Relaxed structures from a DFT study of interstitial C near the interface of SiO2 on 4H-SiC(11-20)

They can include metastable forms and reference structures, such as a clean host or a free molecule. Learned potentials proposed many of the starting structures, and made any amorphous part.

A periodic cell (C161H8O114Si212, charge -2), relaxed in HSE06:
495
Lattice="10.6618 10.0772 0 -10.6618 10.0772 0 0.455 0.5969 26.1351" pbc="T T T"
C -4.253 9.501 0.623
Si -7.88 10.226 0.628
Si 2.815 10.224 0.621
C -2.539 12.144 0.568
C -7.843 12.153 0.608
C 2.836 12.157 0.595
C 8.079 12.193 0.579
Si 4.61 5.204 0.712
C -6.108 7.077 0.675
C 4.579 7.098 0.67
Si -4.314 7.607 0.676
Si -2.549 10.263 0.746
Si -4.308 12.853 0.711
C -4.3 14.73 0.741
Si 4.574 15.272 0.749
Si 1.024 2.631 0.8
C 0.937 4.525 0.81
Si -0.734 5.34 0.811
C -0.591 7.203 0.762
Si 6.376 7.681 0.813
C -9.604 9.506 0.755
C 1.089 9.504 0.758
C 6.39 9.579 0.782
Si 8.1 10.303 0.817
Si 1.028 12.715 0.776
Si 6.314 12.81 0.813
C 0.932 14.608 0.804
Si -0.766 15.417 0.775
C -0.623 17.29 0.789
C -4.324 4.599 0.86
Si 1.201 7.659 0.891
Si 1.155 17.741 0.899
Si -1.647 12.8 2.143
Si 0.12 0.165 2.241
Si -1.648 2.728 2.163
C 3.699 4.56 2.243
C -3.381 7.104 2.238
Si -1.602 7.762 2.248
C -6.991 9.622 2.2
C 3.67 9.622 2.218
Si -5.213 10.243 2.152
Si 0.13 10.243 2.228
C -5.18 12.134 2.243
Si 3.691 12.749 2.201
Si -6.945 12.753 2.184
C 0.112 2.052 2.287
C -1.633 4.618 2.295
Si -3.407 5.226 2.335
Si 1.928 5.161 2.3
Si -6.945 7.718 2.256
Si 3.733 7.715 2.254
C -1.64 9.641 2.253
C 9.017 9.657 2.301
Si 5.442 10.241 2.267
C 0.122 12.127 2.269
C 5.449 12.126 2.305
C 3.681 14.632 2.261
C -1.646 14.695 2.275
Si 1.905 15.243 2.297
Si -3.424 15.323 2.269
Si -1.623 17.842 2.278
C 1.996 7.031 2.386
C 7.266 7.133 2.364
C 1.985 17.113 2.386
C -4.307 9.621 3.724
Si -7.86 10.248 3.749
C -7.863 12.14 3.744
C -2.526 12.162 3.732
C 8.127 12.168 3.749
Si 1.016 2.679 3.804
C -4.313 4.578 3.837
C 1.023 4.561 3.831
Si -0.743 5.211 3.82
Si 4.586 5.202 3.78
C -6.046 7.103 3.782
C -0.738 7.109 3.798
C 4.61 7.104 3.798
Si -4.28 7.738 3.767
Si 1.042 7.718 3.827
Si 6.376 7.739 3.844
C -9.629 9.61 3.778
C 1.024 9.607 3.775
C 6.351 9.626 3.807
Si 2.792 10.246 3.758
Si -2.535 10.272 3.765
Si 8.123 10.273 3.806
C 2.787 12.138 3.755
Si -4.308 12.766 3.769
Si 1.007 12.758 3.797
Si 6.347 12.768 3.81
C 1.012 14.638 3.829
C -4.309 14.653 3.802
Si -0.76 15.289 3.803
Si 4.577 15.281 3.792
C -0.738 17.189 3.817
Si 1.038 17.796 3.832
Si 0.135 0.167 5.316
C 0.128 2.059 5.337
Si -1.645 2.695 5.305
C -1.641 4.582 5.344
C 3.69 4.575 5.32
Si -3.416 5.214 5.346
Si 1.919 5.203 5.343
C -3.405 7.109 5.316
Si -6.959 7.727 5.309
Si -1.635 7.735 5.32
Si 3.696 7.726 5.314
C -6.971 9.615 5.295
C -1.65 9.624 5.308
C 3.682 9.617 5.307
C 9.017 9.624 5.333
Si -5.197 10.249 5.278
Si 0.129 10.246 5.31
Si 5.456 10.253 5.325
C -5.197 12.139 5.312
C 0.124 12.135 5.332
C 5.455 12.145 5.341
Si -6.974 12.762 5.289
Si -1.649 12.771 5.292
Si 3.678 12.765 5.299
C -1.645 14.656 5.336
C 3.685 14.654 5.326
Si -3.421 15.285 5.327
Si 1.91 15.282 5.34
Si -1.635 17.808 5.336
C 1.922 7.099 5.358
C 7.258 7.103 5.364
C 1.929 17.177 5.357
Si 4.58 5.206 6.85
C -6.072 7.103 6.843
C 4.585 7.102 6.847
Si -4.3 7.731 6.841
C -4.311 9.618 6.83
Si -7.862 10.246 6.833
Si 2.79 10.248 6.838
Si -2.537 10.251 6.839
C -7.867 12.139 6.833
C -2.539 12.143 6.839
C 2.789 12.142 6.839
Si -4.316 12.764 6.847
Si 1.018 2.686 6.865
C -4.308 4.581 6.875
C 1.024 4.575 6.876
Si -0.749 5.211 6.866
C -0.747 7.106 6.859
Si 1.027 7.728 6.869
Si 6.359 7.728 6.865
C -9.638 9.616 6.857
C 1.015 9.617 6.854
C 6.349 9.619 6.858
Si 8.126 10.251 6.857
C 8.123 12.146 6.85
Si 1.013 12.765 6.862
Si 6.347 12.77 6.865
C -4.31 14.651 6.862
C 1.021 14.652 6.874
Si -0.753 15.287 6.858
Si 4.579 15.286 6.855
C -0.74 17.182 6.867
Si 1.033 17.804 6.871
C 0.125 2.065 8.409
Si -1.65 2.691 8.389
C -1.64 4.579 8.396
C 3.688 4.573 8.386
Si -3.414 5.212 8.396
Si 1.916 5.207 8.402
C -3.409 7.106 8.379
C 1.918 7.104 8.399
C 7.254 7.102 8.387
Si -6.963 7.725 8.371
Si -1.637 7.731 8.386
Si 3.692 7.726 8.369
C -6.976 9.613 8.374
C -1.651 9.619 8.38
C 3.679 9.616 8.376
C 9.015 9.619 8.39
Si -5.203 10.246 8.37
Si 5.455 10.25 8.382
Si 0.123 10.251 8.386
C -5.206 12.139 8.388
C 0.121 12.143 8.405
C 5.454 12.144 8.399
Si -6.982 12.762 8.369
Si -1.653 12.768 8.38
Si 3.677 12.765 8.373
C -1.642 14.655 8.389
C 3.69 14.653 8.39
Si -3.417 15.284 8.386
Si 1.916 15.285 8.4
C 1.925 17.18 8.399
Si -1.634 17.806 8.389
Si 0.129 20.326 8.391
Si 1.012 2.688 9.95
C -4.301 4.578 9.932
C 1.028 4.576 9.941
Si -0.745 5.208 9.922
Si 4.583 5.203 9.915
C -6.066 7.098 9.894
C -0.74 7.104 9.918
C 4.59 7.098 9.886
Si -4.294 7.729 9.908
Si 1.028 7.731 9.925
Si 6.365 7.728 9.9
C -9.647 9.621 9.93
C -4.317 9.617 9.911
C 1.006 9.623 9.926
C 6.343 9.619 9.911
Si -7.87 10.242 9.909
Si -2.543 10.248 9.912
Si 2.783 10.246 9.907
Si 8.12 10.248 9.918
C -7.877 12.134 9.898
C -2.547 12.142 9.919
C 2.781 12.138 9.898
C 8.116 12.143 9.928
Si -4.322 12.763 9.928
Si 1.008 12.768 9.946
Si 6.341 12.768 9.934
C -4.305 14.65 9.92
C 1.029 14.654 9.938
Si -0.745 15.286 9.913
Si 4.586 15.283 9.921
C -0.733 17.181 9.916
Si 1.036 17.807 9.925
C 3.693 4.56 11.448
C -3.379 7.105 11.433
C 7.283 7.103 11.41
Si -6.954 7.712 11.419
Si 3.697 7.715 11.404
C -6.982 9.602 11.445
C -1.659 9.621 11.446
C 3.669 9.607 11.44
C 9.006 9.622 11.449
Si -5.22 10.251 11.445
Si 5.434 10.257 11.432
Si -6.996 12.756 11.426
Si 3.662 12.761 11.425
C -1.629 14.656 11.441
Si -3.406 15.284 11.442
C 1.935 17.18 11.448
Si -1.609 17.812 11.445
C 0.109 2.079 11.512
Si -1.661 2.69 11.465
C -1.628 4.577 11.454
Si -3.403 5.209 11.457
Si 1.928 5.208 11.47
C 1.924 7.104 11.45
Si -1.612 7.734 11.453
Si 0.111 10.26 11.465
C -5.221 12.141 11.471
C 5.438 12.148 11.47
C 0.104 12.159 11.506
Si -1.665 12.769 11.453
C 3.697 14.641 11.454
Si 1.931 15.287 11.468
Si 0.12 20.334 11.469
C -6.003 7.035 12.885
C 4.645 7.037 12.859
Si -4.272 7.738 12.942
Si 6.378 7.743 12.898
C 6.297 9.634 12.948
C -7.927 12.111 12.905
C 2.722 12.117 12.898
C -4.282 4.571 13.006
C 1.082 4.616 13.042
Si -0.71 5.224 12.967
Si 4.597 5.16 12.985
C -0.71 7.107 12.994
Si 1.066 7.743 12.999
C -4.355 9.629 12.976
C 0.985 9.62 12.995
Si -7.893 10.232 12.977
Si -2.577 10.225 12.979
Si 2.746 10.238 12.966
Si 8.078 10.227 12.977
C -2.579 12.122 12.984
C 8.082 12.124 12.998
Si -4.333 12.764 13.023
Si 6.328 12.768 13.022
C -4.286 14.645 12.988
C 1.081 14.7 13.036
Si 4.6 15.237 12.996
Si -0.709 15.311 12.951
C -0.701 17.192 12.982
Si 1.079 17.821 12.995
C 1.002 19.696 12.999
Si 1.016 2.717 13.063
Si 1.007 12.803 13.058
Si 3.837 7.691 14.341
C 7.259 7.165 14.415
Si -6.793 7.683 14.38
C 3.689 9.53 14.447
Si -7.088 12.676 14.425
Si 3.558 12.683 14.415
Si -1.69 12.813 14.43
C -1.626 14.691 14.449
Si -3.373 15.387 14.449
Si -1.682 2.719 14.454
C -1.623 4.598 14.474
Si -3.37 5.296 14.481
C -3.395 7.156 14.486
C 2.066 7.204 14.512
Si -1.636 7.69 14.522
C -6.94 9.525 14.466
C -1.675 9.55 14.46
C 8.984 9.556 14.453
Si 0.032 10.215 14.506
Si 5.414 10.24 14.513
Si 10.698 10.205 14.505
C 5.34 12.131 14.531
C 2.087 17.285 14.504
Si -1.646 17.779 14.498
C 0.065 2.027 14.597
C 3.731 4.501 14.571
Si 1.996 5.324 14.584
Si -5.212 10.221 14.566
C -5.301 12.121 14.554
C 0.053 12.115 14.594
C 3.723 14.58 14.579
Si 1.991 15.41 14.582
H -2.17 9.927 15.362
H 8.495 9.921 15.364
H -7.783 12.169 15.623
H 2.87 12.167 15.615
O -5.894 7.269 15.715
O 4.745 7.275 15.653
O 6.176 9.498 15.746
O -4.223 4.997 15.836
O 0.966 5.045 15.809
O -0.962 6.898 15.84
Si 6.272 7.855 15.838
O 0.561 9.45 15.848
O -7.603 9.487 15.765
O -4.457 9.461 15.816
O 3.053 9.477 15.763
O -5.189 12.773 15.847
O 5.47 12.76 15.835
O -4.213 15.084 15.804
O 0.952 15.138 15.798
O -0.97 17 15.814
O 0.564 19.512 15.844
Si -0.641 5.288 15.913
O -2.223 12.428 15.946
Si -0.655 15.396 15.889
Si 1.803 18.475 15.938
O 0.345 2.409 15.987
Si -4.357 7.816 15.961
Si 1.789 8.397 15.954
O 8.47 12.401 15.978
O 0.312 12.508 15.986
Si -5.653 14.369 15.967
Si 4.996 14.35 15.976
Si -1.004 12.897 16.94
Si -0.957 2.764 16.969
O -1.036 4.391 17.216
O 6.952 7.533 17.217
O -1.071 14.516 17.189
O 1.666 7.595 17.338
O 1.767 17.642 17.299
O 4.427 4.643 17.407
O -3.691 7.468 17.401
O 4.406 14.68 17.422
O -1.041 12.182 18.346
O -0.943 2.009 18.36
Si 7.145 8.027 18.75
O 8.581 8.782 18.756
Si 1.77 7.767 18.948
Si -3.449 8.045 18.915
Si 1.758 17.883 18.902
O -2.016 8.804 18.982
Si -6.112 14.304 18.958
Si 4.602 14.354 18.988
O 5.886 8.989 19.127
O -6.937 12.946 19.134
O 3.329 8.086 19.158
O -7.359 8.17 19.216
O -4.747 8.963 19.168
O 0.615 18.977 19.177
O 3.901 12.963 19.293
O 6.168 14.257 19.341
O 0.646 8.86 19.359
O -4.593 14.081 19.384
O 3.843 10.489 19.529
O -3.669 16.736 19.547
O -6.672 10.523 19.658
Si 4.442 9.04 19.825
O 1.514 16.532 19.763
O 3.835 5.321 19.874
O 1.492 6.452 19.857
Si -6.189 9.034 19.882
Si 9.353 11.986 19.942
Si -1.318 12.191 19.942
O 3.895 15.48 19.88
Si -0.888 19.052 19.86
Si -0.799 9.18 20.008
O -3.408 6.972 20.113
Si -7.311 11.845 20.226
Si 3.326 11.805 20.226
O 7.819 12.418 20.17
O 1.726 11.965 20.263
O -2.84 12.495 20.307
O 1.748 1.789 20.36
O 9.638 10.494 20.43
O -0.924 10.719 20.417
Si 6.928 13.661 20.645
O -0.413 13.27 20.721
Si -3.719 13.791 20.718
Si 2.556 15.779 20.745
O -0.451 2.991 20.785
Si 2.56 5.648 20.797
O -0.838 17.855 20.914
O -2.843 15.032 21.175
Si -3.317 16.609 21.155
Si 1.052 2.871 21.338
O 1.796 4.315 21.312
O -2.907 4.783 21.326
Si 1.068 13.033 21.288
O 1.881 14.426 21.288
O -0.922 8.418 21.416
O -6.035 8.628 21.434
O 4.46 8.743 21.408
Si -3.445 6.278 21.578
C -2.158 17.897 21.551
O -6.809 12.054 21.736
O 3.739 11.848 21.781
O 5.864 13.223 21.75
O 5.864 6.62 21.93
O 3.171 6.515 22.025
O -4.681 13.443 21.953
O 3.068 16.657 22.011
O -4.952 6.354 22.176
Si 4.527 7.404 22.326
Si -6.217 7.344 22.399
O -2.483 6.924 22.703
Si 4.984 12.276 22.692
Si -5.579 12.373 22.714
Si -1.67 8.311 22.835
O 1.101 12.411 22.788
O 1.086 2.282 22.851
O -4.735 11.044 23.024
O -2.73 9.478 23.162
O 5.788 10.986 23.158
Si -2.177 18.082 23.301
O 7.55 9.274 23.755
O -2.857 16.67 23.794
O -6.252 7.864 23.926
O 4.456 7.857 23.894
O -0.53 8.258 23.988
Si -3.457 10.693 23.951
O -2.464 11.958 23.997
O 8.003 12.007 24.015
O 4.509 13.067 24.004
O -0.704 18.362 24.037
O -0.661 3.664 24.074
O -6.168 12.974 24.077
O -0.612 13.771 24.05
Si 0.849 3.105 24.211
Si 7.02 10.699 24.156
Si 0.881 13.211 24.173
O 2.185 4.035 24.4
O 2.214 14.139 24.384
O -3.066 4.513 24.49
O -3.095 14.397 24.616
Si -2.054 3.217 24.791
Si -1.97 13.279 24.812
Si 3.635 13.772 25.141
Si 3.618 3.683 25.155
Si -2.824 15.969 25.28
Si -6.707 8.335 25.394
Si 3.996 8.329 25.361
Si -0.352 8.947 25.432
O -4.187 10.418 25.401
Si -2.88 5.754 25.545
O -3.207 7.376 25.494
O -6.805 9.971 25.499
O 3.854 9.966 25.477
Si -0.435 19.043 25.454
O 4.287 5.107 25.563
O 0.967 9.932 25.555
O -1.522 10.045 25.582
O 9.165 10.178 25.648
O 0.803 12.513 25.641
O 4.32 15.189 25.565
O 0.945 19.98 25.553
O 0.759 2.437 25.685
O -1.269 5.622 25.708
O 2.504 7.726 25.715
O 6.363 10.698 25.666
O -1.235 15.64 25.664
O 2.476 17.803 25.733
H -4.688 12.888 25.786
H 5.97 13.055 25.778
O 7.768 7.544 25.889
H 1.913 5.517 26.071
H 1.905 15.605 26.066
